Relaxed point defects in IrSbS (Pca21)

Each is one defect in a periodic cell, named by the atoms that it adds and removes. Nearby atoms may have rearranged, and its site needn't be the most stable one. Unless it was free, the lattice is the bulk crystal's, which may come from another functional.

One interstitial S atom (Ir16S17Sb16, charge +2), loosely relaxed in r2SCAN+rVV10:
49
Lattice="-6.0582 -6.0466 6.058 6.0582 -6.0466 6.058 -6.0582 6.0466 6.058" pbc="T T T"
Ir 0.087 -1.636 2.991
Ir -2.969 1.612 2.989
Sb -2.271 -0.786 3.64
S -2.279 -3.831 5.25
S 3.74 -3.78 5.316
S 0.724 -2.277 5.306
S -2.313 2.23 5.302
Ir -3.038 -1.637 5.917
Ir -0.052 -4.435 6.026
Sb -3.767 -5.339 6.686
Sb 2.298 -5.244 6.75
Sb -0.714 -0.833 6.733
Sb -3.721 0.765 6.735
Sb -6.75 5.21 6.756
S -4.02 -2.71 7.553
S -0.698 -3.776 8.338
S -6.75 2.236 8.334
S -6.801 -3.81 8.351
Ir 0.038 -7.651 9.059
Ir -2.957 -4.448 9.076
Ir -6.03 -1.622 9.135
Ir 0.102 -1.617 9.056
Ir -9.001 1.604 9.055
Ir -2.958 1.621 9.052
S -3.749 -2.276 9.489
Sb -2.307 -6.897 9.774
Sb -5.346 -5.281 9.79
Sb 0.735 -5.249 9.771
Sb -8.389 -0.812 9.765
Sb -5.319 0.809 9.781
Sb -2.065 -0.604 9.926
S 0.67 -8.33 11.248
S -2.246 -3.849 11.44
S 0.736 -2.305 11.364
S -5.445 -2.265 11.52
Ir -0.066 -10.529 12.055
Ir -3.086 -7.668 12.099
Ir -6.122 -4.453 12.106
Ir -0.031 -4.478 12.107
Ir -9.14 -1.655 12.077
Ir -3.065 -1.615 12.155
Sb -0.717 -6.881 12.805
Sb -3.763 -5.266 12.811
Sb -6.829 -0.761 12.843
S -3.738 -8.323 14.375
S -6.765 -3.782 14.385
S -9.796 -2.29 14.382
S -3.739 -2.272 14.386
Sb -5.29 -5.23 15.801

One interstitial S atom (Ir16S17Sb16, charge +4), loosely relaxed in r2SCAN+rVV10:
49
Lattice="-6.0582 -6.0466 6.058 6.0582 -6.0466 6.058 -6.0582 6.0466 6.058" pbc="T T T"
Ir 0.056 -1.607 3.064
Ir -2.96 1.599 3.058
Sb -2.306 -0.824 3.756
S -2.237 -4.459 5.051
S -2.286 2.269 5.317
S 3.736 -3.766 5.371
S -5.361 -2.253 5.366
S 0.681 -2.239 5.359
Ir -0.101 -4.424 6.118
Ir -3.212 -1.451 6.109
S -2.119 -3.245 6.714
Sb 2.321 -5.258 6.8
Sb -6.809 -0.797 6.822
Sb -0.706 -0.696 6.824
Sb -3.746 0.976 6.841
Sb -3.925 -5.42 6.858
S 2.274 -2.297 8.342
S -3.746 -8.286 8.43
S 2.294 -8.315 8.366
S -6.784 -3.766 8.381
S -6.769 2.29 8.373
S -3.854 -2.139 8.492
S -0.565 -3.809 8.596
Ir 0.066 -7.671 9.143
Ir -2.935 -4.391 9.103
Ir -6.043 -1.592 9.149
Ir 0.051 -1.6 9.125
Ir -2.961 1.651 9.165
Sb -2.282 -6.835 9.841
Sb -5.343 -5.214 9.817
Sb -8.428 -0.911 9.78
Sb -5.318 0.812 9.814
Sb 0.82 -5.331 9.915
Sb -2.295 -0.762 9.852
S -2.314 -3.779 11.394
S 0.698 -2.267 11.412
S -5.353 -2.229 11.427
Ir -3.112 -7.657 12.134
Ir -6.115 -4.38 12.127
Ir -3.107 -1.618 12.133
Ir -0.056 -10.469 12.16
Ir -0.072 -4.427 12.152
Ir -9.167 -1.667 12.16
Sb -3.784 -5.259 12.786
Sb -6.794 -0.852 12.897
Sb -0.753 -0.828 12.851
S -6.788 -3.757 14.453
Ir -2.984 -4.435 15.071
Sb -5.354 -5.221 15.855

One interstitial S atom (Ir16S17Sb16, charge -2), loosely relaxed in r2SCAN+rVV10:
49
Lattice="-6.0582 -6.0466 6.058 6.0582 -6.0466 6.058 -6.0582 6.0466 6.058" pbc="T T T"
Ir 0.007 -1.595 2.974
Ir -2.921 1.643 3.046
Sb -2.275 -0.784 3.732
S -2.283 -3.772 5.349
S 3.772 -3.782 5.348
S -5.287 -2.251 5.315
S -5.297 3.793 5.323
S 0.675 -2.357 5.416
Ir -0.043 -4.464 6.095
Ir -3.057 -1.57 6.06
Sb 2.33 -5.263 6.788
Sb -3.758 -5.234 6.786
Sb -0.703 -0.78 6.792
Sb -3.726 0.811 6.788
S -6.823 -3.639 8.229
S -3.831 3.63 8.219
S -3.753 -2.195 8.307
S -0.651 -3.692 8.366
S -6.76 2.277 8.359
Ir 0.366 -7.745 9.03
Ir -3.021 -4.258 9.046
Ir 0.102 -1.576 9.106
Ir -5.952 -1.544 9.052
Ir -8.946 1.599 9.109
Ir -2.919 1.597 9.108
S -1.378 -6.303 9.209
Sb -5.433 -5.1 9.718
Sb 0.853 -5.237 9.849
Sb -8.295 -0.79 9.828
Sb -2.265 -0.802 9.785
Sb -5.297 0.827 9.814
Sb -3.396 -6.906 10.044
S -5.276 -2.284 11.325
S -8.329 -3.766 11.403
S -2.284 -3.791 11.371
Ir -0.036 -10.456 12.089
Ir -6.09 -4.426 12.114
Ir -0.016 -4.427 12.121
Ir -9.083 -1.606 12.128
Ir -3.031 -1.623 12.1
Ir -3.101 -7.728 12.31
Sb -0.732 -6.837 12.772
Sb -6.715 -0.843 12.836
Sb -0.702 -0.769 12.797
Sb -3.746 -5.249 12.881
S -6.714 -3.754 14.401
S -3.579 -2.322 14.369
S -3.72 -8.313 14.533
Sb -5.27 -5.228 15.863

One interstitial S atom (Ir16S17Sb16, charge +1, atomic moments summing to 0.8 μB), loosely relaxed in r2SCAN+rVV10:
49
Lattice="-6.0582 -6.0466 6.058 6.0582 -6.0466 6.058 -6.0582 6.0466 6.058" pbc="T T T"
Ir 0.089 -1.631 2.983
Ir -2.968 1.622 2.991
Sb -2.259 -0.767 3.615
S -2.268 -3.834 5.228
S 3.745 -3.781 5.321
S 0.733 -2.273 5.306
S -2.311 2.234 5.311
Ir -3.004 -1.61 5.871
Ir -0.053 -4.428 6.036
Sb -3.761 -5.34 6.707
Sb -0.71 -0.827 6.725
Sb -3.72 0.754 6.737
Sb 2.297 -5.236 6.757
Sb -6.759 -0.84 6.791
Sb -6.751 5.216 6.751
S -3.93 -2.784 7.459
S 2.321 -8.315 8.331
S -6.75 2.239 8.336
S -6.79 -3.786 8.369
S -0.71 -3.791 8.354
Ir 0.044 -7.654 9.062
Ir -2.948 -4.526 9.083
Ir 0.079 -1.618 9.055
Ir -9.01 1.603 9.054
Ir -2.958 1.613 9.06
Ir -6.075 -1.585 9.206
S -3.83 -2.264 9.373
Sb -2.292 -6.908 9.791
Sb -5.338 -5.283 9.79
Sb 0.736 -5.25 9.779
Sb -8.422 -0.808 9.772
Sb -5.327 0.819 9.797
Sb -2.116 -0.643 9.911
S 0.675 -8.321 11.25
S 0.729 -2.307 11.368
S -2.246 -3.818 11.452
S -5.428 -2.259 11.523
Ir -0.062 -10.528 12.057
Ir -3.078 -7.664 12.106
Ir -6.114 -4.451 12.109
Ir -0.031 -4.481 12.118
Ir -9.149 -1.655 12.081
Ir -3.065 -1.603 12.161
Sb -3.749 -5.254 12.806
Sb -6.829 -0.763 12.844
S -3.758 -8.318 14.377
S -6.766 -3.784 14.39
S -9.788 -2.293 14.389
Sb -5.301 -5.234 15.805

One interstitial S atom (Ir16S17Sb16, charge +3, atomic moments summing to 0.8 μB), loosely relaxed in r2SCAN+rVV10:
49
Lattice="-6.0582 -6.0466 6.058 6.0582 -6.0466 6.058 -6.0582 6.0466 6.058" pbc="T T T"
Ir 0.052 -1.605 3.074
Ir -2.964 1.598 3.06
Sb -2.31 -0.821 3.791
S -2.12 -4.642 4.926
S -2.309 2.286 5.337
S 3.749 -3.764 5.374
S -5.345 -2.23 5.393
S 0.689 -2.221 5.371
S -5.365 3.798 5.367
Ir -0.071 -4.397 6.128
Ir -3.15 -1.446 6.168
S -2.198 -3.348 6.432
Sb 2.326 -5.247 6.805
Sb -6.805 -0.782 6.82
Sb -0.714 -0.694 6.846
Sb -3.774 0.959 6.832
Sb -3.92 -5.38 6.932
S 2.25 -2.321 8.328
S -3.739 -8.279 8.433
S 2.306 -8.307 8.396
S -6.779 -3.76 8.387
S -6.757 2.296 8.352
S -3.812 -2.172 8.501
S -0.639 -3.788 8.574
Ir -6.026 -1.595 9.146
Ir 0.048 -1.595 9.137
Ir 0.068 -7.65 9.155
Ir -2.968 -4.416 9.165
Ir -2.961 1.658 9.16
Sb -8.433 -0.961 9.744
Sb -5.365 -5.214 9.841
Sb -5.305 0.816 9.808
Sb -2.286 -6.833 9.857
Sb 0.791 -5.286 9.899
Sb -2.297 -0.761 9.863
S -2.329 -3.767 11.422
S -5.357 -2.226 11.439
Ir -3.108 -7.657 12.139
Ir -6.138 -4.376 12.142
Ir -0.046 -10.466 12.155
Ir -0.08 -4.405 12.155
Ir -9.17 -1.638 12.157
Ir -3.111 -1.601 12.155
Sb -3.802 -5.256 12.767
Sb -6.79 -0.836 12.909
Sb -0.756 -0.807 12.864
S -6.783 -3.748 14.468
Ir -2.972 -4.454 15.028
Sb -5.334 -5.22 15.861

One interstitial S atom (Ir16S17Sb16, charge -1, atomic moments summing to 0.7 μB), loosely relaxed in r2SCAN+rVV10:
49
Lattice="-6.0582 -6.0466 6.058 6.0582 -6.0466 6.058 -6.0582 6.0466 6.058" pbc="T T T"
Ir 0.018 -1.596 2.99
Ir -2.919 1.649 3.039
Sb -2.275 -0.781 3.737
S 3.765 -3.78 5.349
S -5.294 -2.252 5.316
S -5.303 3.798 5.331
S -2.286 -3.773 5.351
S 0.662 -2.34 5.418
Ir -0.044 -4.458 6.087
Ir -3.058 -1.58 6.061
Sb 2.326 -5.257 6.784
Sb -3.75 -5.225 6.773
Sb -0.708 -0.779 6.795
Sb -3.732 0.807 6.786
S -6.812 -3.655 8.248
S -3.824 3.625 8.21
S -3.733 -2.191 8.32
S -0.645 -3.7 8.372
S -6.749 2.268 8.363
Ir 0.375 -7.748 9.021
Ir -5.953 -1.559 9.044
Ir -3.062 -4.273 9.058
Ir 0.102 -1.581 9.103
Ir -8.949 1.603 9.107
Ir -2.921 1.6 9.102
S -1.361 -6.323 9.182
Sb -5.457 -5.099 9.738
Sb 0.855 -5.228 9.847
Sb -8.29 -0.785 9.827
Sb -2.26 -0.795 9.793
Sb -5.293 0.818 9.812
Sb -3.378 -6.904 10.016
S -5.275 -2.281 11.326
S -8.334 -3.771 11.401
S -2.29 -3.79 11.378
Ir -0.033 -10.458 12.092
Ir -6.095 -4.421 12.125
Ir -0.02 -4.426 12.12
Ir -9.088 -1.61 12.125
Ir -3.029 -1.622 12.104
Ir -3.123 -7.718 12.296
Sb -0.738 -6.837 12.767
Sb -6.716 -0.842 12.826
Sb -0.7 -0.778 12.801
Sb -3.742 -5.239 12.877
S -6.703 -3.763 14.414
S -3.57 -2.312 14.378
S -3.707 -8.301 14.528
Sb -5.272 -5.229 15.862

Ir in place of one Sb atom (Ir17S16Sb15, charge +2, atomic moments summing to 1.8 μB), relaxed in r2SCAN+rVV10:
48
Lattice="-6.0582 -6.0466 6.058 6.0582 -6.0466 6.058 -6.0582 6.0466 6.058" pbc="T T T"
Ir 0.063 -1.623 3.042
Ir -2.97 1.611 3.053
Sb -2.294 -0.807 3.728
S -2.31 -3.784 5.34
S -2.307 2.259 5.344
S 3.769 -3.801 5.353
S -5.342 -2.258 5.353
S 0.707 -2.26 5.357
S -5.338 3.78 5.361
Ir -0.054 -4.428 6.075
Ir -3.089 -1.606 6.067
Sb -3.742 -5.232 6.791
Sb 2.309 -5.222 6.779
Sb -6.789 -0.807 6.789
Sb -0.739 -0.788 6.775
Sb -3.762 0.81 6.763
S 2.319 -8.297 8.331
S -3.731 -8.358 8.382
S -6.759 -3.778 8.375
S -0.702 -3.795 8.363
S -3.697 -2.199 8.408
S -6.763 2.257 8.376
Ir 0.058 -7.653 9.098
Ir -2.937 -4.418 9.121
Ir -5.98 -1.607 9.109
Ir -0.04 -1.595 9.148
Ir -2.927 1.508 9.12
Ir -9.025 1.609 9.092
Ir -2.405 -0.938 9.704
Sb -2.296 -6.872 9.822
Sb -5.317 -5.244 9.808
Sb 0.727 -5.24 9.817
Sb -8.379 -0.802 9.813
Sb -5.333 0.802 9.83
S -2.286 -3.801 11.399
S -5.351 -2.274 11.409
Ir -3.072 -1.585 12.032
Ir -0.048 -10.47 12.143
Ir -3.099 -7.654 12.135
Ir -6.11 -4.433 12.126
Ir -0.059 -4.432 12.134
Ir -9.138 -1.621 12.138
Sb -3.757 -5.237 12.838
Sb -6.78 -0.8 12.84
Sb -0.709 -0.793 12.819
S -3.783 -8.297 14.444
S -6.758 -3.777 14.421
Sb -5.351 -5.22 15.881

Ir in place of one Sb atom (Ir17S16Sb15, charge +4), loosely relaxed in r2SCAN+rVV10:
48
Lattice="-6.0582 -6.0466 6.058 6.0582 -6.0466 6.058 -6.0582 6.0466 6.058" pbc="T T T"
Ir 0.077 -1.626 3.045
Ir -2.959 1.617 3.059
Sb -2.283 -0.806 3.714
S -2.299 -3.782 5.322
S 3.781 -3.811 5.344
S -2.309 2.264 5.339
S 0.716 -2.252 5.357
S -5.336 3.793 5.353
Ir -0.059 -4.413 6.092
Ir -3.105 -1.63 6.054
Sb -3.736 -5.226 6.802
Sb 2.312 -5.221 6.791
Sb -6.79 -0.808 6.798
Sb -0.755 -0.791 6.771
Sb -3.763 0.818 6.757
S 2.314 -8.293 8.323
S -3.694 -2.182 8.349
S -3.733 -8.359 8.381
S -6.76 -3.774 8.365
S -0.689 -3.801 8.356
S -6.773 2.258 8.376
Ir 0.058 -7.661 9.098
Ir -2.905 -4.38 9.137
Ir -5.948 -1.608 9.116
Ir -2.911 1.454 9.139
Ir -9.029 1.612 9.097
Ir -0.087 -1.594 9.172
Ir -2.432 -0.959 9.697
Sb -2.292 -6.88 9.828
Sb -5.309 -5.246 9.815
Sb 0.734 -5.244 9.83
Sb -8.378 -0.8 9.815
Sb -5.35 0.823 9.846
S 0.722 -8.305 11.39
S -2.276 -3.823 11.411
S -5.352 -2.277 11.399
Ir -3.079 -1.593 12.016
Ir -3.102 -7.667 12.149
Ir -6.123 -4.429 12.125
Ir -0.066 -4.424 12.14
Ir -9.14 -1.618 12.142
Ir -0.051 -10.452 12.16
Sb -3.773 -5.248 12.846
Sb -6.777 -0.803 12.838
Sb -0.707 -0.795 12.819
S -3.773 -8.298 14.44
S -6.772 -3.773 14.407
Sb -5.358 -5.212 15.886

Ir in place of one Sb atom (Ir17S16Sb15, charge -2, atomic moments summing to 1.7 μB), loosely relaxed in r2SCAN+rVV10:
48
Lattice="-6.0582 -6.0466 6.058 6.0582 -6.0466 6.058 -6.0582 6.0466 6.058" pbc="T T T"
Ir 0.055 -1.608 3.022
Ir -2.964 1.598 3.032
Sb -2.303 -0.818 3.744
S -2.319 -3.793 5.345
S 3.753 -3.792 5.338
S -5.345 -2.267 5.346
S -2.319 2.255 5.344
S -5.34 3.779 5.348
S 0.7 -2.25 5.352
Ir -0.047 -4.438 6.066
Ir -3.086 -1.608 6.066
Sb -3.758 -5.23 6.794
Sb 2.31 -5.25 6.762
Sb -6.779 -0.81 6.781
Sb -0.765 -0.789 6.83
Sb -3.761 0.794 6.791
S -3.743 -8.322 8.368
S 2.312 -8.319 8.381
S -6.765 -3.783 8.373
S -0.712 -3.769 8.363
S -6.763 2.247 8.389
S -3.657 -2.163 8.47
Ir 0.051 -7.655 9.1
Ir -2.968 -4.427 9.101
Ir -6.004 -1.614 9.095
Ir 0.105 -1.619 9.064
Ir -9.046 1.594 9.111
Ir -2.964 1.608 9.08
Sb -2.305 -6.844 9.803
Sb -5.326 -5.243 9.805
Sb 0.726 -5.238 9.8
Ir -2.288 -0.853 9.793
Sb -8.365 -0.815 9.803
Sb -5.271 0.763 9.821
S -2.312 -3.76 11.39
S -5.353 -2.27 11.404
Ir -0.052 -10.486 12.138
Ir -3.076 -7.658 12.113
Ir -6.117 -4.439 12.129
Ir -0.055 -4.439 12.127
Ir -9.149 -1.609 12.133
Ir -3.135 -1.608 12.152
Sb -3.754 -5.241 12.837
Sb -6.788 -0.804 12.836
Sb -0.766 -0.808 12.783
S -3.716 -8.326 14.421
S -6.766 -3.775 14.431
Sb -5.382 -5.274 15.874

Ir in place of one Sb atom (Ir17S16Sb15, charge -4), relaxed in r2SCAN+rVV10:
48
Lattice="-6.0582 -6.0466 6.058 6.0582 -6.0466 6.058 -6.0582 6.0466 6.058" pbc="T T T"
Ir 0.059 -1.6 3.02
Ir -2.972 1.592 3.029
Sb -2.301 -0.822 3.738
S -2.305 -3.779 5.325
S 3.755 -3.763 5.324
S 0.704 -2.257 5.348
S -2.301 2.273 5.322
S -5.3 3.746 5.346
Ir -0.046 -4.446 6.066
Ir -3.091 -1.604 6.06
Sb -3.753 -5.223 6.793
Sb 2.31 -5.25 6.754
Sb -3.76 0.795 6.783
Sb -0.782 -0.789 6.85
S -0.723 -3.761 8.349
S -3.754 -8.334 8.365
S 2.288 -8.342 8.386
S -6.782 -3.766 8.364
S -6.778 2.257 8.383
S -3.631 -2.134 8.484
Ir 0.044 -7.654 9.102
Ir -2.972 -4.414 9.102
Ir -6.02 -1.611 9.085
Ir 0.105 -1.637 9.062
Ir -9.059 1.582 9.127
Ir -2.964 1.594 9.068
Sb -2.303 -6.825 9.811
Sb -5.33 -5.24 9.802
Sb 0.72 -5.243 9.8
Sb -8.374 -0.823 9.804
Sb -5.261 0.743 9.822
Ir -2.267 -0.829 9.86
S 0.724 -8.327 11.39
S -2.286 -3.722 11.378
S -5.327 -2.291 11.395
Ir -3.079 -7.649 12.123
Ir -0.053 -4.453 12.132
Ir -6.121 -4.448 12.137
Ir -9.146 -1.605 12.143
Ir -0.051 -10.498 12.155
Ir -3.137 -1.61 12.219
Sb -0.718 -6.857 12.832
Sb -3.753 -5.227 12.834
Sb -6.782 -0.81 12.826
Sb -0.767 -0.814 12.75
S -3.733 -8.336 14.411
S -6.783 -3.764 14.425
Sb -5.404 -5.293 15.885

Ir in place of one Sb atom (Ir17S16Sb15, charge +3, atomic moments summing to 1 μB), loosely relaxed in r2SCAN+rVV10:
48
Lattice="-6.0582 -6.0466 6.058 6.0582 -6.0466 6.058 -6.0582 6.0466 6.058" pbc="T T T"
Ir 0.071 -1.621 3.04
Ir -2.965 1.609 3.049
Sb -2.288 -0.806 3.725
S -2.306 -3.78 5.326
S 3.772 -3.805 5.34
S -2.307 2.266 5.338
S -5.342 -2.257 5.352
S 0.709 -2.261 5.355
S -5.336 3.79 5.356
Ir -0.062 -4.424 6.078
Ir -3.097 -1.618 6.068
Sb -3.743 -5.222 6.803
Sb 2.309 -5.224 6.777
Sb -6.794 -0.808 6.799
Sb -0.745 -0.792 6.772
Sb -3.763 0.826 6.754
S 2.323 -8.298 8.33
S -3.73 -8.352 8.383
S -6.763 -3.78 8.371
S -0.698 -3.796 8.356
S -3.725 -2.154 8.367
S -6.758 2.259 8.38
Ir 0.064 -7.654 9.104
Ir -2.91 -4.396 9.138
Ir -5.974 -1.612 9.113
Ir -2.919 1.476 9.122
Ir -9.02 1.609 9.097
Ir -0.048 -1.602 9.16
Ir -2.413 -0.959 9.693
Sb -2.287 -6.878 9.829
Sb -5.307 -5.238 9.812
Sb 0.73 -5.239 9.822
Sb -8.38 -0.802 9.818
Sb -5.331 0.801 9.833
S -2.281 -3.822 11.409
S -5.355 -2.28 11.407
Ir -3.072 -1.597 12.013
Ir -0.053 -10.462 12.15
Ir -3.105 -7.658 12.146
Ir -6.117 -4.435 12.126
Ir -0.068 -4.428 12.135
Ir -9.145 -1.613 12.144
Sb -6.779 -0.805 12.843
Sb -0.711 -0.792 12.82
Sb -3.772 -5.243 12.851
S -3.77 -8.304 14.441
S -6.759 -3.781 14.418
Sb -5.352 -5.214 15.887

Ir in place of one Sb atom (Ir17S16Sb15, charge +1, atomic moments summing to 0.9 μB), loosely relaxed in r2SCAN+rVV10:
48
Lattice="-6.0582 -6.0466 6.058 6.0582 -6.0466 6.058 -6.0582 6.0466 6.058" pbc="T T T"
Ir 0.057 -1.619 3.043
Ir -2.97 1.606 3.051
Sb -2.301 -0.81 3.734
S -2.314 -3.786 5.344
S -2.312 2.258 5.344
S 3.76 -3.804 5.352
S -5.345 -2.262 5.355
S 0.71 -2.26 5.355
S -5.344 3.777 5.359
Ir -0.055 -4.431 6.072
Ir -3.085 -1.602 6.07
Sb -3.75 -5.236 6.784
Sb 2.304 -5.227 6.779
Sb -6.785 -0.807 6.785
Sb -0.741 -0.786 6.776
Sb -3.762 0.803 6.772
S 2.315 -8.3 8.339
S -3.734 -8.354 8.384
S -6.755 -3.775 8.373
S -0.7 -3.79 8.362
S -6.763 2.256 8.374
S -3.648 -2.209 8.456
Ir 0.056 -7.655 9.097
Ir -2.953 -4.42 9.107
Ir -5.986 -1.601 9.111
Ir -0.01 -1.591 9.116
Ir -2.946 1.541 9.1
Ir -9.027 1.604 9.089
Ir -2.367 -0.927 9.741
Sb -2.304 -6.868 9.812
Sb -5.323 -5.244 9.805
Sb 0.727 -5.242 9.814
Sb -8.374 -0.806 9.81
Sb -5.323 0.801 9.824
S -2.293 -3.789 11.396
S -5.35 -2.268 11.408
Ir -0.052 -10.479 12.135
Ir -3.089 -7.658 12.128
Ir -6.111 -4.431 12.124
Ir -0.057 -4.436 12.133
Ir -9.139 -1.621 12.135
Ir -3.091 -1.589 12.076
Sb -3.753 -5.239 12.83
Sb -6.783 -0.801 12.839
Sb -0.719 -0.8 12.816
S -3.776 -8.301 14.444
S -6.763 -3.775 14.422
Sb -5.352 -5.223 15.872

Ir in place of one Sb atom (Ir17S16Sb15, charge -1, atomic moments summing to 0.8 μB), loosely relaxed in r2SCAN+rVV10:
48
Lattice="-6.0582 -6.0466 6.058 6.0582 -6.0466 6.058 -6.0582 6.0466 6.058" pbc="T T T"
Ir 0.057 -1.612 3.025
Ir -2.968 1.604 3.034
Sb -2.298 -0.81 3.742
S -2.32 -3.79 5.343
S 3.755 -3.797 5.343
S -5.338 -2.257 5.349
S -2.321 2.257 5.344
S 0.703 -2.26 5.355
S -5.343 3.779 5.353
Ir -0.052 -4.441 6.064
Ir -3.087 -1.606 6.065
Sb -3.757 -5.23 6.791
Sb 2.311 -5.249 6.764
Sb -6.784 -0.812 6.784
Sb -0.747 -0.801 6.812
Sb -3.761 0.794 6.782
S -3.733 -8.334 8.379
S 2.321 -8.306 8.36
S -6.764 -3.777 8.377
S -0.71 -3.777 8.37
S -6.761 2.253 8.376
S -3.68 -2.17 8.456
Ir 0.056 -7.654 9.096
Ir -2.962 -4.43 9.102
Ir -6.007 -1.606 9.102
Ir 0.07 -1.609 9.116
Ir -9.04 1.6 9.097
Ir -2.953 1.579 9.084
Sb -2.3 -6.853 9.81
Sb -5.323 -5.242 9.803
Sb 0.728 -5.24 9.801
Ir -2.319 -0.873 9.763
Sb -8.367 -0.807 9.813
Sb -5.298 0.785 9.813
S -2.31 -3.783 11.392
S -5.346 -2.271 11.406
Ir -0.049 -10.474 12.141
Ir -3.086 -7.657 12.12
Ir -6.12 -4.442 12.124
Ir -0.059 -4.442 12.124
Ir -9.152 -1.61 12.135
Ir -3.091 -1.616 12.127
Sb -3.761 -5.241 12.834
Sb -6.787 -0.808 12.835
Sb -0.744 -0.794 12.793
S -3.745 -8.308 14.44
S -6.762 -3.782 14.428
Sb -5.372 -5.254 15.884

Ir in place of one S atom (Ir17S15Sb16, charge +1, atomic moments summing to 1.9 μB), loosely relaxed in r2SCAN+rVV10:
48
Lattice="-6.0582 -6.0466 6.058 6.0582 -6.0466 6.058 -6.0582 6.0466 6.058" pbc="T T T"
Ir 0.076 -1.616 3.033
Ir -2.97 1.615 3.036
Sb -2.277 -0.785 3.716
S -2.297 -3.795 5.317
S 3.745 -3.796 5.344
S 0.72 -2.271 5.344
S -2.312 2.265 5.342
S -5.34 3.782 5.345
Ir -3.077 -1.628 6.039
Ir -0.056 -4.442 6.069
Sb -3.753 -5.227 6.784
Sb 2.303 -5.247 6.783
Sb -0.715 -0.816 6.771
Sb -3.75 0.808 6.779
Sb -6.778 5.236 6.78
S -3.748 -8.311 8.364
S 2.317 -8.296 8.376
S -6.79 -3.8 8.368
S -0.691 -3.79 8.372
Ir -3.731 -2.212 8.368
S -6.771 2.262 8.372
Ir 0.058 -7.665 9.096
Ir -2.944 -4.41 9.123
Ir -6.026 -1.611 9.107
Ir 0.089 -1.62 9.098
Ir -9.034 1.623 9.097
Ir -2.969 1.625 9.1
Sb -2.3 -6.884 9.816
Sb 0.733 -5.252 9.814
Sb -5.325 -5.241 9.811
Sb -8.392 -0.786 9.826
Sb -2.262 -0.785 9.841
Sb -5.335 0.813 9.809
S 0.689 -8.321 11.382
S -2.296 -3.814 11.416
S -5.352 -2.273 11.41
Ir -0.061 -10.484 12.13
Ir -3.088 -7.668 12.134
Ir -6.115 -4.44 12.124
Ir -0.054 -4.442 12.13
Ir -9.149 -1.615 12.142
Ir -3.09 -1.622 12.145
Sb -0.734 -6.849 12.83
Sb -3.76 -5.252 12.842
Sb -6.783 -0.808 12.839
S -3.737 -8.298 14.433
S -6.776 -3.787 14.429
Sb -5.329 -5.239 15.866

Ir in place of one S atom (Ir17S15Sb16, charge +3), loosely relaxed in r2SCAN+rVV10:
48
Lattice="-6.0582 -6.0466 6.058 6.0582 -6.0466 6.058 -6.0582 6.0466 6.058" pbc="T T T"
Ir 0.084 -1.629 3.04
Ir -2.962 1.613 3.048
Sb -2.273 -0.789 3.733
S -2.287 -3.801 5.302
S 3.734 -3.794 5.334
S 0.723 -2.273 5.339
S -2.306 2.264 5.333
S -5.332 3.781 5.339
Ir -0.067 -4.442 6.075
Ir -3.086 -1.677 6.088
Sb -3.766 -5.23 6.774
Sb 2.299 -5.246 6.794
Sb -0.701 -0.823 6.772
Sb -3.757 0.814 6.781
Sb -6.787 5.224 6.788
S -3.755 -8.306 8.345
S -6.795 -3.8 8.348
S 2.31 -8.287 8.386
S -0.686 -3.793 8.367
Ir -3.704 -2.145 8.406
S -6.776 2.261 8.365
Ir 0.061 -7.668 9.107
Ir -2.956 -4.346 9.092
Ir -5.991 -1.637 9.095
Ir 0.1 -1.628 9.108
Ir -9.027 1.626 9.089
Ir -2.972 1.631 9.101
Sb -2.307 -6.87 9.808
Sb 0.737 -5.253 9.82
Sb -5.327 -5.244 9.8
Sb -8.388 -0.79 9.818
Sb -5.342 0.821 9.816
Sb -2.219 -0.767 9.872
S 0.686 -8.339 11.386
S -2.291 -3.817 11.396
S -5.355 -2.28 11.428
Ir -0.079 -10.49 12.128
Ir -3.095 -7.669 12.122
Ir -6.123 -4.435 12.115
Ir -0.06 -4.442 12.133
Ir -9.151 -1.629 12.136
Ir -3.116 -1.63 12.148
Sb -0.744 -6.858 12.824
Sb -3.765 -5.248 12.834
Sb -6.79 -0.807 12.85
S -3.734 -8.303 14.426
S -6.778 -3.783 14.422
Sb -5.324 -5.236 15.859

Ir in place of one S atom (Ir17S15Sb16, charge +5), loosely relaxed in r2SCAN+rVV10:
48
Lattice="-6.0582 -6.0466 6.058 6.0582 -6.0466 6.058 -6.0582 6.0466 6.058" pbc="T T T"
Ir 0.09 -1.621 3.019
Ir -2.97 1.609 3.074
Sb -2.286 -0.815 3.723
S -2.262 -3.797 5.301
S 3.753 -3.818 5.347
S 0.73 -2.263 5.342
S -2.303 2.276 5.342
Ir -0.069 -4.426 6.105
Ir -3.067 -1.622 6.115
Ir -6.075 -4.345 6.165
Sb -3.698 -5.293 6.723
Sb 2.308 -5.264 6.796
Sb -0.682 -0.78 6.76
Sb -3.754 0.839 6.781
Ir -4.324 -2.814 7.794
S -3.745 -8.314 8.356
S 2.315 -8.3 8.362
S -6.833 -3.832 8.406
S -0.673 -3.793 8.392
S -6.776 2.276 8.377
Ir 0.058 -7.644 9.104
Ir -2.938 -4.304 9.137
Ir 0.029 -1.644 9.081
Ir -9.033 1.621 9.115
Ir -2.97 1.595 9.1
Ir -5.918 -1.596 9.163
Sb -2.469 -0.953 9.655
Sb -2.318 -6.873 9.828
Sb 0.735 -5.247 9.832
Sb -8.383 -0.8 9.8
Sb -5.339 -5.26 9.857
Sb -5.338 0.868 9.854
S 0.657 -8.27 11.353
S -2.279 -3.831 11.425
S -5.361 -2.251 11.439
S 0.721 -2.267 11.373
Ir -6.115 -4.415 12.132
Ir -0.058 -4.419 12.146
Ir -3.122 -1.655 12.084
Ir -9.126 -1.647 12.126
Ir -3.097 -7.667 12.162
Sb -0.735 -0.829 12.804
Sb -0.758 -6.803 12.861
Sb -3.769 -5.246 12.868
Sb -6.783 -0.802 12.855
S -3.758 -8.298 14.441
S -6.788 -3.781 14.436
Sb -5.367 -5.247 15.866
